Relaxed structures from a DFT study of the etch step (*N)2(*NH)Si(NH2) + H2O(g) → (*N)2(*NH)Si(OH) + NH3(g) (H2O replacing NH2) on amorphous Si3N4 with 4.3 NH2 and 4.3 NH per nm²

They can include metastable forms, forms that only their symmetry keeps from distorting, and reference structures, such as a clean host or a free molecule. Many lattices were held, and may come from another functional. Learned potentials proposed many of the starting structures, and made any amorphous part.

A slab (28 H, 46 N and 31 Si atoms), relaxed in r2SCAN+rVV10 with the first 39 atoms held:
105
Lattice="10.7284 0 0 0.5929 10.8538 0 0 0 22.5" pbc="T T F"
H 2.188 4.547 6
H 5.754 2.33 6.18
H 10.494 4.261 6.169
H 3.997 7.335 6.398
H 6.981 8.052 6.418
H 3.483 2.948 6.589
H 6.258 10.457 6.727
H 5.228 4.859 6.786
Si 1.007 4.577 6.898
H 1.956 8.568 7.009
H 10.335 1.802 7.179
N 3.734 6.919 7.282
Si 5.192 1.868 7.478
N 3.711 2.662 7.536
N 8.811 6.255 7.483
H 2.967 10.382 7.474
N 5.474 0.144 7.553
H 8.732 0.884 7.606
H 11.187 8.916 7.608
N 0.959 6.191 7.706
Si 7.428 7.49 7.714
N 8.138 0.096 7.828
Si 4.791 5.75 7.882
Si 2.231 7.385 7.867
N 10.335 8.554 8.019
N 1.193 3.546 8.275
Si 10.277 6.88 8.401
N 3.258 10.443 8.433
Si 10.619 2.415 8.501
N 6.178 6.616 8.522
Si 6.697 0.455 8.707
N 6.376 2.136 8.839
Si 2.889 3.427 8.774
Si 9.291 9.658 8.783
Si 8.696 4.95 8.914
N 7.897 8.588 8.904
N 9.094 3.269 8.985
N 3.942 4.813 9.137
N 2.371 7.853 9.543
Si 2.26 0.794 9.617
N 0.538 1.136 9.561
Si 3.485 9.261 9.629
Si 7.496 3.03 9.837
N 9.803 5.961 9.788
N 7.273 4.741 9.891
N 3.076 2.26 9.996
N 4.979 8.625 9.998
Si 6.638 8.916 10.039
Si 6.423 6.199 10.215
N 7.1 10.53 10.344
N 9.642 10.518 10.315
Si 3.917 5.099 10.823
N 3.424 10.558 10.808
Si 10.522 0.267 10.897
Si 1.961 7.07 11.101
N 7.039 7.588 11.096
N 5.012 6.284 11.249
N 2.29 5.347 11.265
Si 10.039 5.742 11.45
N 7.787 2.46 11.457
Si 8.422 10.336 11.511
Si 3.651 2.448 11.62
N 4.63 3.793 11.595
Si 4.696 7.945 11.614
N 0.962 9.682 11.609
N 10.531 4.113 11.831
N 11.108 7.056 11.76
N 3.031 7.994 12.142
N 4.739 1.268 12.238
N 10.478 1.354 12.268
Si 9.433 2.774 12.275
Si 4.377 10.705 12.261
Si 1.469 4.263 12.395
Si 10.634 8.577 12.422
N 8.956 8.862 12.377
Si 6.447 1.774 12.541
H 5.081 4.025 12.475
N 8.728 6.021 12.513
Si 7.918 7.505 12.541
N 2.222 2.694 12.579
N 5.262 9.277 12.585
Si 2.142 9.368 12.838
N 7.383 0.389 12.897
Si 1.268 1.398 13.223
H 8.586 5.317 13.232
N 2.943 10.831 13.315
H 5.762 9.117 13.454
H 7.851 10.671 13.721
N 6.193 2.857 13.839
N 9.003 3.2 13.908
N 0.856 8.815 13.876
N 1.617 4.979 13.953
N 7.026 7.629 14.029
H 1.301 5.933 14.064
H 6.907 3.48 14.185
H 6.373 6.879 14.23
H 8.553 2.443 14.414
H 5.356 2.804 14.396
H 9.853 3.421 14.423
H 0.961 8.148 14.628
H 1.361 4.406 14.747
N 0.782 1.826 14.831
H 7.612 7.768 14.844
H 10.732 1.27 15.169
H 1.541 1.719 15.496

A slab (30 H, 46 N, 1 O and 31 Si atoms), relaxed in r2SCAN+rVV10 with the first 39 atoms held:
108
Lattice="10.7284 0 0 0.5929 10.8538 0 0 0 22.5" pbc="T T F"
H 2.188 4.547 6
H 5.754 2.33 6.18
H 10.494 4.261 6.169
H 3.997 7.335 6.398
H 6.981 8.052 6.418
H 3.483 2.948 6.589
H 6.258 10.457 6.727
H 5.228 4.859 6.786
Si 1.007 4.577 6.898
H 1.956 8.568 7.009
H 10.335 1.802 7.179
N 3.734 6.919 7.282
Si 5.192 1.868 7.478
N 3.711 2.662 7.536
N 8.811 6.255 7.483
H 2.967 10.382 7.474
N 5.474 0.144 7.553
H 8.732 0.884 7.606
H 11.187 8.916 7.608
N 0.959 6.191 7.706
Si 7.428 7.49 7.714
N 8.138 0.096 7.828
Si 4.791 5.75 7.882
Si 2.231 7.385 7.867
N 10.335 8.554 8.019
N 1.193 3.546 8.275
Si 10.277 6.88 8.401
N 3.258 10.443 8.433
Si 10.619 2.415 8.501
N 6.178 6.616 8.522
Si 6.697 0.455 8.707
N 6.376 2.136 8.839
Si 2.889 3.427 8.774
Si 9.291 9.658 8.783
Si 8.696 4.95 8.914
N 7.897 8.588 8.904
N 9.094 3.269 8.985
N 3.942 4.813 9.137
N 2.371 7.853 9.543
Si 2.193 0.768 9.609
N 0.479 1.081 9.576
Si 3.508 9.243 9.624
Si 7.558 2.986 9.759
N 9.812 5.945 9.785
N 7.269 4.696 9.915
N 3.04 2.224 9.998
N 5.032 8.682 10.062
Si 6.729 8.966 10.142
Si 6.481 6.227 10.224
N 7.03 10.67 10.292
N 9.588 10.439 10.399
Si 3.939 5.08 10.846
N 3.281 10.509 10.816
Si 10.522 0.103 10.96
Si 1.926 7.049 11.133
N 7.136 7.6 11.133
N 8.078 2.149 11.19
H 5.501 3.52 11.227
N 5.054 6.266 11.227
Si 7.732 0.4 11.271
N 2.325 5.312 11.314
Si 10.003 5.683 11.454
Si 3.592 2.393 11.634
Si 4.71 7.911 11.633
N 4.613 3.738 11.68
N 10.552 4.045 11.79
N 11.081 6.962 11.841
N 0.856 9.534 11.776
Si 9.532 2.664 12.15
N 3.036 7.945 12.154
N 4.54 1.144 12.324
N 10.538 1.254 12.288
Si 4.199 10.582 12.262
Si 1.457 4.24 12.421
N 8.595 5.803 12.411
N 2.208 2.666 12.621
N 5.231 9.251 12.618
Si 7.888 7.358 12.684
Si 10.542 8.419 12.699
N 7.294 0.276 12.941
Si 2.087 9.234 12.942
N 8.951 8.569 13.067
H 5.579 3.401 13.219
H 8.551 5.148 13.18
Si 1.268 1.342 13.27
H 8.132 10.168 13.295
Si 5.85 1.024 13.415
N 2.872 10.729 13.389
H 5.498 9.04 13.575
N 6.154 2.79 13.844
N 8.87 2.958 13.761
H 7.189 3.063 13.774
H 6.112 6.342 13.946
N 6.704 7.163 13.947
N 1.531 4.949 13.984
N 0.946 8.627 14.041
H 1.243 5.915 14.066
H 8.769 2.041 14.197
H 9.544 3.459 14.335
H 5.856 2.955 14.803
H 1.198 4.392 14.76
H 1.065 8.025 14.839
H 4.407 0.268 14.942
O 5.36 0.398 14.852
N 0.77 1.833 14.855
H 7.019 7.378 14.883
H 0.134 1.174 15.295
H 1.55 1.966 15.49

A slab (30 H, 46 N, 1 O and 31 Si atoms), relaxed in r2SCAN+rVV10 with the first 39 atoms held:
108
Lattice="10.7284 0 0 0.5929 10.8538 0 0 0 22.5" pbc="T T F"
H 2.188 4.547 6
H 5.754 2.33 6.18
H 10.494 4.261 6.169
H 3.997 7.335 6.398
H 6.981 8.052 6.418
H 3.483 2.948 6.589
H 6.258 10.457 6.727
H 5.228 4.859 6.786
Si 1.007 4.577 6.898
H 1.956 8.568 7.009
H 10.335 1.802 7.179
N 3.734 6.919 7.282
Si 5.192 1.868 7.478
N 3.711 2.662 7.536
N 8.811 6.255 7.483
H 2.967 10.382 7.474
N 5.474 0.144 7.553
H 8.732 0.884 7.606
H 11.187 8.916 7.608
N 0.959 6.191 7.706
Si 7.428 7.49 7.714
N 8.138 0.096 7.828
Si 4.791 5.75 7.882
Si 2.231 7.385 7.867
N 10.335 8.554 8.019
N 1.193 3.546 8.275
Si 10.277 6.88 8.401
N 3.258 10.443 8.433
Si 10.619 2.415 8.501
N 6.178 6.616 8.522
Si 6.697 0.455 8.707
N 6.376 2.136 8.839
Si 2.889 3.427 8.774
Si 9.291 9.658 8.783
Si 8.696 4.95 8.914
N 7.897 8.588 8.904
N 9.094 3.269 8.985
N 3.942 4.813 9.137
N 2.371 7.853 9.543
Si 2.174 0.794 9.59
N 0.465 1.088 9.576
Si 3.464 9.25 9.64
Si 7.536 2.987 9.782
N 9.818 5.95 9.784
N 7.282 4.708 9.914
N 3.059 2.226 10.005
N 5.017 8.77 10.107
Si 6.715 8.998 10.091
Si 6.453 6.197 10.221
N 7.035 10.676 10.272
N 9.609 10.388 10.391
Si 3.967 5.02 10.843
N 3.136 10.508 10.815
Si 10.531 0.078 10.979
Si 7.756 0.38 11.238
N 8.1 2.1 11.158
N 5.037 6.243 11.21
Si 1.996 7.045 11.164
N 6.941 7.687 11.226
N 2.357 5.308 11.322
Si 10.035 5.66 11.45
Si 3.672 2.361 11.644
N 4.679 3.687 11.621
Si 4.891 7.915 11.645
N 10.572 4.019 11.798
N 0.83 9.501 11.84
N 0.399 6.93 11.852
Si 9.49 2.658 12.162
N 3.142 8.001 12.187
N 4.515 1.028 12.309
N 10.503 1.241 12.296
Si 3.983 10.616 12.263
Si 1.488 4.195 12.398
N 8.602 5.808 12.364
H 5.109 3.96 12.506
N 2.23 2.605 12.609
Si 7.861 7.303 12.708
Si 10.551 8.346 12.721
N 7.304 0.018 12.846
N 5.216 9.416 12.806
H 8.366 4.991 12.931
Si 2.053 9.192 13.009
N 8.955 8.486 13.09
H 8.371 9.899 13.133
Si 5.675 0.089 13.182
Si 1.207 1.361 13.289
N 2.765 10.72 13.455
N 8.682 3.099 13.621
H 5.018 8.993 13.716
H 7.966 2.44 13.909
H 6.15 6.166 13.917
N 6.604 7.079 13.895
N 1.61 4.903 13.976
H 1.335 5.879 14.01
N 0.939 8.522 14.084
H 9.285 3.319 14.405
H 3.779 4.565 14.47
N 4.77 4.364 14.64
H 4.852 3.355 14.739
H 1.122 4.383 14.698
O 5.475 0.264 14.801
N 0.67 1.922 14.829
H 6.881 7.33 14.837
H 1.059 7.896 14.864
H 4.556 0.354 15.078
H 10.637 1.381 15.225
H 1.394 2.027 15.53
H 4.997 4.752 15.551

A slab (30 H, 46 N, 1 O and 31 Si atoms), relaxed in r2SCAN+rVV10 with the first 39 atoms held:
108
Lattice="10.7284 0 0 0.5929 10.8538 0 0 0 22.5" pbc="T T F"
H 2.188 4.547 6
H 5.754 2.33 6.18
H 10.494 4.261 6.169
H 3.997 7.335 6.398
H 6.981 8.052 6.418
H 3.483 2.948 6.589
H 6.258 10.457 6.727
H 5.228 4.859 6.786
Si 1.007 4.577 6.898
H 1.956 8.568 7.009
H 10.335 1.802 7.179
N 3.734 6.919 7.282
Si 5.192 1.868 7.478
N 3.711 2.662 7.536
N 8.811 6.255 7.483
H 2.967 10.382 7.474
N 5.474 0.144 7.553
H 8.732 0.884 7.606
H 11.187 8.916 7.608
N 0.959 6.191 7.706
Si 7.428 7.49 7.714
N 8.138 0.096 7.828
Si 4.791 5.75 7.882
Si 2.231 7.385 7.867
N 10.335 8.554 8.019
N 1.193 3.546 8.275
Si 10.277 6.88 8.401
N 3.258 10.443 8.433
Si 10.619 2.415 8.501
N 6.178 6.616 8.522
Si 6.697 0.455 8.707
N 6.376 2.136 8.839
Si 2.889 3.427 8.774
Si 9.291 9.658 8.783
Si 8.696 4.95 8.914
N 7.897 8.588 8.904
N 9.094 3.269 8.985
N 3.942 4.813 9.137
N 2.371 7.853 9.543
Si 2.255 0.797 9.611
N 0.536 1.138 9.562
Si 3.483 9.26 9.633
Si 7.495 3.031 9.837
N 9.804 5.959 9.79
N 7.271 4.74 9.886
N 3.073 2.263 9.995
N 4.98 8.644 10.03
Si 6.645 8.91 10.043
Si 6.426 6.201 10.217
N 7.101 10.528 10.343
N 9.644 10.522 10.315
Si 3.911 5.105 10.818
N 3.402 10.561 10.808
Si 10.523 0.267 10.899
Si 1.956 7.073 11.108
N 7.047 7.583 11.09
N 5.009 6.284 11.239
N 2.286 5.349 11.267
N 7.779 2.464 11.459
Si 10.026 5.747 11.458
Si 8.422 10.336 11.509
Si 3.649 2.451 11.614
N 4.631 3.799 11.603
Si 4.707 7.936 11.637
N 0.961 9.682 11.616
N 11.1 7.059 11.768
N 10.523 4.117 11.851
N 4.737 1.264 12.2
N 3.032 7.991 12.153
Si 4.383 10.699 12.232
N 10.482 1.356 12.271
Si 9.426 2.773 12.284
Si 1.466 4.267 12.403
Si 10.621 8.582 12.432
N 8.941 8.861 12.368
Si 6.439 1.76 12.535
H 5.048 4.094 12.476
N 8.701 6.01 12.511
N 2.226 2.694 12.582
Si 7.898 7.502 12.561
N 5.283 9.276 12.602
Si 2.139 9.364 12.844
N 7.395 0.396 12.896
Si 1.27 1.4 13.225
H 8.6 5.314 13.244
N 2.963 10.825 13.327
H 5.414 9.145 13.599
H 7.814 10.67 13.707
N 8.97 3.178 13.916
N 0.85 8.827 13.881
N 6.153 2.705 13.951
N 1.638 4.986 13.955
N 7.015 7.497 14.039
H 1.379 5.958 14.057
H 5.205 2.98 14.167
H 6.831 3.397 14.245
H 8.536 2.402 14.409
H 9.809 3.408 14.444
H 7.088 6.672 14.617
H 6.977 8.319 14.625
H 0.932 8.187 14.658
N 0.787 1.835 14.829
H 1.36 4.44 14.759
H 3.927 0.101 14.943
H 5.261 0.856 15.054
H 10.761 1.263 15.194
O 4.832 0.019 15.288
H 1.549 1.801 15.498

A slab (30 H, 46 N, 1 O and 31 Si atoms), relaxed in r2SCAN+rVV10 with the first 39 atoms held:
108
Lattice="10.7284 0 0 0.5929 10.8538 0 0 0 22.5" pbc="T T F"
H 2.188 4.547 6
H 5.754 2.33 6.18
H 10.494 4.261 6.169
H 3.997 7.335 6.398
H 6.981 8.052 6.418
H 3.483 2.948 6.589
H 6.258 10.457 6.727
H 5.228 4.859 6.786
Si 1.007 4.577 6.898
H 1.956 8.568 7.009
H 10.335 1.802 7.179
N 3.734 6.919 7.282
Si 5.192 1.868 7.478
N 3.711 2.662 7.536
N 8.811 6.255 7.483
H 2.967 10.382 7.474
N 5.474 0.144 7.553
H 8.732 0.884 7.606
H 11.187 8.916 7.608
N 0.959 6.191 7.706
Si 7.428 7.49 7.714
N 8.138 0.096 7.828
Si 4.791 5.75 7.882
Si 2.231 7.385 7.867
N 10.335 8.554 8.019
N 1.193 3.546 8.275
Si 10.277 6.88 8.401
N 3.258 10.443 8.433
Si 10.619 2.415 8.501
N 6.178 6.616 8.522
Si 6.697 0.455 8.707
N 6.376 2.136 8.839
Si 2.889 3.427 8.774
Si 9.291 9.658 8.783
Si 8.696 4.95 8.914
N 7.897 8.588 8.904
N 9.094 3.269 8.985
N 3.942 4.813 9.137
N 2.371 7.853 9.543
Si 2.261 0.794 9.618
N 0.54 1.139 9.564
Si 3.486 9.26 9.63
Si 7.494 3.033 9.835
N 9.802 5.962 9.787
N 7.271 4.743 9.886
N 3.078 2.263 9.998
N 4.979 8.623 9.998
Si 6.638 8.918 10.04
Si 6.425 6.202 10.216
N 7.102 10.532 10.345
N 9.644 10.515 10.312
Si 3.916 5.1 10.82
N 3.426 10.558 10.808
Si 10.521 0.267 10.898
Si 1.962 7.068 11.102
N 7.037 7.591 11.101
N 2.292 5.344 11.267
N 5.014 6.28 11.251
Si 10.036 5.741 11.448
N 7.774 2.472 11.457
Si 8.427 10.324 11.511
Si 3.644 2.446 11.624
N 4.631 3.794 11.611
Si 4.702 7.944 11.618
N 0.966 9.682 11.61
N 10.528 4.114 11.83
N 11.109 7.05 11.763
N 3.034 7.993 12.141
N 4.736 1.268 12.231
N 10.468 1.356 12.268
Si 9.426 2.777 12.279
Si 4.375 10.703 12.264
Si 1.465 4.259 12.396
Si 10.641 8.574 12.423
N 8.966 8.856 12.37
Si 6.445 1.752 12.525
H 5.027 4.09 12.493
N 8.711 6.009 12.498
Si 7.925 7.506 12.545
N 2.217 2.689 12.583
N 5.258 9.277 12.588
Si 2.145 9.367 12.84
N 7.373 0.372 12.881
Si 1.255 1.393 13.232
H 8.607 5.329 13.245
N 2.941 10.833 13.317
H 5.788 9.125 13.44
H 8.017 10.775 13.784
N 6.224 2.727 13.947
N 9 3.224 13.906
N 0.861 8.812 13.875
N 1.618 4.968 13.957
N 7.066 7.649 14.041
H 6.863 3.5 14.104
H 1.301 5.92 14.083
H 5.272 2.935 14.217
H 9.837 3.546 14.384
H 6.518 6.864 14.368
H 8.626 2.473 14.482
H 0.959 8.156 14.637
H 1.381 4.384 14.749
N 0.759 1.805 14.836
H 7.603 8.032 14.809
H 10.636 1.342 15.136
H 6.912 1.595 15.293
H 1.478 1.614 15.525
O 7.502 1.011 15.826
H 7.232 1.14 16.739

A slab (30 H, 46 N, 1 O and 31 Si atoms), relaxed in r2SCAN+rVV10 with the first 39 atoms held:
108
Lattice="10.7284 0 0 0.5929 10.8538 0 0 0 22.5" pbc="T T F"
H 2.188 4.547 6
H 5.754 2.33 6.18
H 10.494 4.261 6.169
H 3.997 7.335 6.398
H 6.981 8.052 6.418
H 3.483 2.948 6.589
H 6.258 10.457 6.727
H 5.228 4.859 6.786
Si 1.007 4.577 6.898
H 1.956 8.568 7.009
H 10.335 1.802 7.179
N 3.734 6.919 7.282
Si 5.192 1.868 7.478
N 3.711 2.662 7.536
N 8.811 6.255 7.483
H 2.967 10.382 7.474
N 5.474 0.144 7.553
H 8.732 0.884 7.606
H 11.187 8.916 7.608
N 0.959 6.191 7.706
Si 7.428 7.49 7.714
N 8.138 0.096 7.828
Si 4.791 5.75 7.882
Si 2.231 7.385 7.867
N 10.335 8.554 8.019
N 1.193 3.546 8.275
Si 10.277 6.88 8.401
N 3.258 10.443 8.433
Si 10.619 2.415 8.501
N 6.178 6.616 8.522
Si 6.697 0.455 8.707
N 6.376 2.136 8.839
Si 2.889 3.427 8.774
Si 9.291 9.658 8.783
Si 8.696 4.95 8.914
N 7.897 8.588 8.904
N 9.094 3.269 8.985
N 3.942 4.813 9.137
N 2.371 7.853 9.543
Si 2.257 0.797 9.614
N 0.539 1.143 9.569
Si 3.487 9.259 9.63
Si 7.49 3.032 9.845
N 9.797 5.965 9.788
N 7.271 4.741 9.884
N 3.074 2.266 9.999
N 4.983 8.634 10.022
Si 6.648 8.907 10.046
Si 6.43 6.199 10.216
N 7.105 10.526 10.34
N 9.648 10.522 10.311
Si 3.921 5.101 10.822
N 3.411 10.558 10.805
Si 10.519 0.274 10.905
Si 1.962 7.067 11.105
N 7.067 7.572 11.088
N 5.017 6.284 11.247
N 2.296 5.346 11.27
Si 10.037 5.74 11.443
N 7.762 2.487 11.478
Si 8.426 10.324 11.504
Si 3.655 2.45 11.618
N 4.637 3.8 11.621
Si 4.699 7.938 11.628
N 0.97 9.688 11.611
N 10.53 4.111 11.825
N 11.109 7.054 11.766
N 4.745 1.264 12.184
N 3.033 7.989 12.151
Si 4.391 10.702 12.229
N 10.472 1.358 12.287
Si 9.412 2.77 12.3
Si 1.463 4.262 12.396
Si 10.637 8.582 12.422
N 8.964 8.864 12.365
H 5.044 4.096 12.499
N 8.7 5.997 12.504
Si 6.449 1.738 12.576
N 2.227 2.692 12.586
Si 7.923 7.514 12.555
N 5.282 9.272 12.585
Si 2.148 9.368 12.839
N 7.38 0.357 12.877
Si 1.272 1.399 13.227
N 2.967 10.827 13.323
H 8.95 5.654 13.426
H 5.526 9.191 13.564
H 8.013 10.732 13.763
N 8.939 3.044 13.946
N 1.625 4.992 13.947
N 0.86 8.826 13.875
H 1.415 5.979 14.021
N 6.115 2.554 14.052
H 8.473 3.934 14.068
N 7.182 7.546 14.098
H 5.207 2.936 14.267
H 6.554 6.819 14.407
H 6.87 2.905 14.619
H 9.741 2.999 14.572
H 7.061 8.392 14.634
H 1.27 4.48 14.744
H 0.942 8.188 14.653
N 0.769 1.814 14.831
H 3.919 0.012 14.953
H 5.264 0.755 14.969
H 0.074 1.173 15.204
O 5.431 10.781 15.254
H 1.533 1.863 15.497

A slab (30 H, 46 N, 1 O and 31 Si atoms), relaxed in r2SCAN+rVV10 with the first 39 atoms held:
108
Lattice="10.7284 0 0 0.5929 10.8538 0 0 0 22.5" pbc="T T F"
H 2.188 4.547 6
H 5.754 2.33 6.18
H 10.494 4.261 6.169
H 3.997 7.335 6.398
H 6.981 8.052 6.418
H 3.483 2.948 6.589
H 6.258 10.457 6.727
H 5.228 4.859 6.786
Si 1.007 4.577 6.898
H 1.956 8.568 7.009
H 10.335 1.802 7.179
N 3.734 6.919 7.282
Si 5.192 1.868 7.478
N 3.711 2.662 7.536
N 8.811 6.255 7.483
H 2.967 10.382 7.474
N 5.474 0.144 7.553
H 8.732 0.884 7.606
H 11.187 8.916 7.608
N 0.959 6.191 7.706
Si 7.428 7.49 7.714
N 8.138 0.096 7.828
Si 4.791 5.75 7.882
Si 2.231 7.385 7.867
N 10.335 8.554 8.019
N 1.193 3.546 8.275
Si 10.277 6.88 8.401
N 3.258 10.443 8.433
Si 10.619 2.415 8.501
N 6.178 6.616 8.522
Si 6.697 0.455 8.707
N 6.376 2.136 8.839
Si 2.889 3.427 8.774
Si 9.291 9.658 8.783
Si 8.696 4.95 8.914
N 7.897 8.588 8.904
N 9.094 3.269 8.985
N 3.942 4.813 9.137
N 2.371 7.853 9.543
Si 2.255 0.797 9.611
N 0.536 1.138 9.561
Si 3.483 9.26 9.633
Si 7.495 3.031 9.836
N 9.804 5.959 9.79
N 7.271 4.74 9.886
N 3.073 2.263 9.996
N 4.981 8.642 10.028
Si 6.645 8.91 10.043
Si 6.427 6.201 10.217
N 7.102 10.528 10.343
N 9.645 10.521 10.315
Si 3.912 5.106 10.818
N 3.404 10.561 10.808
Si 10.523 0.267 10.899
Si 1.955 7.073 11.108
N 7.05 7.582 11.09
N 5.01 6.284 11.24
N 2.287 5.349 11.267
N 7.779 2.464 11.459
Si 10.026 5.746 11.457
Si 8.423 10.336 11.509
Si 3.649 2.451 11.614
N 4.631 3.799 11.603
Si 4.707 7.937 11.636
N 0.962 9.682 11.617
N 11.1 7.059 11.769
N 10.523 4.117 11.85
N 4.737 1.265 12.201
N 3.033 7.991 12.153
Si 4.383 10.7 12.233
N 10.482 1.356 12.27
Si 9.426 2.773 12.284
Si 1.466 4.267 12.403
Si 10.622 8.582 12.432
N 8.941 8.863 12.371
Si 6.439 1.761 12.535
H 5.049 4.094 12.475
N 8.699 6.007 12.508
N 2.226 2.695 12.583
Si 7.9 7.501 12.562
N 5.284 9.277 12.598
Si 2.14 9.364 12.845
N 7.395 0.397 12.896
Si 1.27 1.4 13.226
H 8.611 5.321 13.251
N 2.964 10.826 13.327
H 5.44 9.143 13.591
H 7.812 10.671 13.706
N 8.971 3.177 13.916
N 0.851 8.826 13.882
N 6.154 2.707 13.951
N 1.637 4.985 13.955
N 7.026 7.508 14.043
H 1.371 5.954 14.062
H 5.206 2.984 14.166
H 6.834 3.397 14.245
H 8.539 2.4 14.41
H 9.809 3.409 14.444
H 7.02 6.663 14.594
H 7.031 8.316 14.648
H 0.934 8.185 14.658
N 0.785 1.831 14.829
H 1.363 4.433 14.758
H 3.943 0.1 14.95
H 5.271 0.865 15.053
H 10.753 1.264 15.188
O 4.849 0.024 15.29
H 1.544 1.787 15.502

A slab (27 H, 45 N, 1 O and 31 Si atoms), relaxed in r2SCAN+rVV10 with the first 39 atoms held:
104
Lattice="10.7284 0 0 0.5929 10.8538 0 0 0 22.5" pbc="T T F"
H 2.188 4.547 6
H 5.754 2.33 6.18
H 10.494 4.261 6.169
H 3.997 7.335 6.398
H 6.981 8.052 6.418
H 3.483 2.948 6.589
H 6.258 10.457 6.727
H 5.228 4.859 6.786
Si 1.007 4.577 6.898
H 1.956 8.568 7.009
H 10.335 1.802 7.179
N 3.734 6.919 7.282
Si 5.192 1.868 7.478
N 3.711 2.662 7.536
N 8.811 6.255 7.483
H 2.967 10.382 7.474
N 5.474 0.144 7.553
H 8.732 0.884 7.606
H 11.187 8.916 7.608
N 0.959 6.191 7.706
Si 7.428 7.49 7.714
N 8.138 0.096 7.828
Si 4.791 5.75 7.882
Si 2.231 7.385 7.867
N 10.335 8.554 8.019
N 1.193 3.546 8.275
Si 10.277 6.88 8.401
N 3.258 10.443 8.433
Si 10.619 2.415 8.501
N 6.178 6.616 8.522
Si 6.697 0.455 8.707
N 6.376 2.136 8.839
Si 2.889 3.427 8.774
Si 9.291 9.658 8.783
Si 8.696 4.95 8.914
N 7.897 8.588 8.904
N 9.094 3.269 8.985
N 3.942 4.813 9.137
N 2.371 7.853 9.543
Si 2.264 0.796 9.618
N 0.54 1.139 9.563
Si 3.484 9.262 9.629
Si 7.5 3.027 9.825
N 9.803 5.959 9.788
N 7.273 4.739 9.893
N 3.08 2.263 9.999
N 4.978 8.628 9.997
Si 6.638 8.917 10.039
Si 6.421 6.198 10.216
N 7.1 10.531 10.343
N 9.642 10.518 10.315
Si 3.914 5.097 10.827
N 3.423 10.558 10.808
Si 10.524 0.263 10.894
Si 1.957 7.069 11.1
N 7.036 7.588 11.096
N 5.008 6.287 11.245
N 2.283 5.345 11.262
N 7.796 2.429 11.424
Si 10.033 5.742 11.452
Si 8.421 10.347 11.512
Si 3.645 2.453 11.629
N 4.626 3.8 11.627
Si 4.692 7.946 11.612
N 0.963 9.677 11.603
N 10.514 4.111 11.841
N 11.102 7.056 11.76
N 3.028 7.993 12.142
N 4.738 1.27 12.226
N 10.474 1.345 12.271
Si 9.428 2.758 12.258
Si 4.374 10.708 12.262
Si 1.461 4.264 12.399
Si 10.63 8.579 12.42
N 8.952 8.869 12.376
Si 6.436 1.773 12.509
H 4.998 4.046 12.54
N 8.723 6.031 12.517
Si 7.91 7.515 12.543
N 2.209 2.695 12.573
N 5.26 9.278 12.584
Si 2.139 9.368 12.836
N 7.372 0.399 12.905
Si 1.265 1.4 13.227
H 8.564 5.34 13.239
N 2.938 10.832 13.312
H 5.747 9.115 13.46
O 6.249 2.85 13.732
H 7.787 10.66 13.706
N 8.94 3.141 13.9
H 7.098 3.308 13.913
N 1.606 4.992 13.946
N 0.851 8.821 13.873
N 7.019 7.636 14.031
H 1.344 5.961 14.054
H 6.348 6.899 14.221
H 8.663 2.301 14.404
H 9.737 3.514 14.409
H 0.948 8.167 14.637
N 0.786 1.853 14.828
H 1.373 4.438 14.759
H 7.605 7.748 14.85
H 10.79 1.259 15.217
H 1.571 1.834 15.471

A slab (27 H, 45 N, 1 O and 31 Si atoms), relaxed in r2SCAN+rVV10 with the first 39 atoms held:
104
Lattice="10.7284 0 0 0.5929 10.8538 0 0 0 22.5" pbc="T T F"
H 2.188 4.547 6
H 5.754 2.33 6.18
H 10.494 4.261 6.169
H 3.997 7.335 6.398
H 6.981 8.052 6.418
H 3.483 2.948 6.589
H 6.258 10.457 6.727
H 5.228 4.859 6.786
Si 1.007 4.577 6.898
H 1.956 8.568 7.009
H 10.335 1.802 7.179
N 3.734 6.919 7.282
Si 5.192 1.868 7.478
N 3.711 2.662 7.536
N 8.811 6.255 7.483
H 2.967 10.382 7.474
N 5.474 0.144 7.553
H 8.732 0.884 7.606
H 11.187 8.916 7.608
N 0.959 6.191 7.706
Si 7.428 7.49 7.714
N 8.138 0.096 7.828
Si 4.791 5.75 7.882
Si 2.231 7.385 7.867
N 10.335 8.554 8.019
N 1.193 3.546 8.275
Si 10.277 6.88 8.401
N 3.258 10.443 8.433
Si 10.619 2.415 8.501
N 6.178 6.616 8.522
Si 6.697 0.455 8.707
N 6.376 2.136 8.839
Si 2.889 3.427 8.774
Si 9.291 9.658 8.783
Si 8.696 4.95 8.914
N 7.897 8.588 8.904
N 9.094 3.269 8.985
N 3.942 4.813 9.137
N 2.371 7.853 9.543
Si 2.258 0.794 9.619
N 0.537 1.141 9.568
Si 3.483 9.26 9.629
Si 7.492 3.033 9.833
N 9.804 5.96 9.784
N 7.272 4.742 9.888
N 3.079 2.262 9.998
N 4.978 8.624 9.997
Si 6.636 8.916 10.038
Si 6.425 6.201 10.216
N 7.1 10.53 10.344
N 9.643 10.517 10.315
Si 3.922 5.095 10.823
N 3.419 10.555 10.809
Si 10.515 0.276 10.906
Si 1.967 7.066 11.099
N 7.034 7.591 11.1
N 5.014 6.281 11.249
N 2.299 5.343 11.266
Si 10.045 5.738 11.446
N 7.761 2.463 11.455
Si 8.426 10.316 11.508
Si 3.645 2.447 11.624
N 4.639 3.79 11.618
Si 4.699 7.943 11.614
N 0.96 9.69 11.617
N 10.542 4.103 11.806
N 0.385 7.054 11.751
N 3.032 7.996 12.139
N 4.732 1.26 12.227
N 10.457 1.365 12.277
Si 9.415 2.794 12.294
Si 4.365 10.698 12.263
Si 1.465 4.26 12.39
Si 10.639 8.57 12.419
N 8.963 8.849 12.371
Si 6.447 1.737 12.494
H 5.042 4.074 12.503
N 8.734 6.013 12.504
Si 7.925 7.492 12.54
N 2.22 2.689 12.582
N 5.254 9.275 12.59
Si 2.139 9.367 12.842
N 7.369 0.366 12.885
Si 1.252 1.401 13.226
H 8.602 5.285 13.21
N 2.934 10.836 13.319
H 5.787 9.118 13.44
H 7.906 10.689 13.742
O 6.249 2.743 13.806
N 8.952 3.31 13.866
N 1.621 4.982 13.946
N 0.858 8.803 13.876
H 1.318 5.943 14.031
N 7.034 7.629 14.027
H 5.404 2.576 14.236
H 6.396 6.868 14.238
H 8.108 2.969 14.305
H 9.728 3.339 14.518
H 0.964 8.131 14.624
H 1.294 4.429 14.729
N 0.736 1.843 14.818
H 7.627 7.772 14.836
H 10.659 1.313 15.134
H 1.465 1.751 15.517
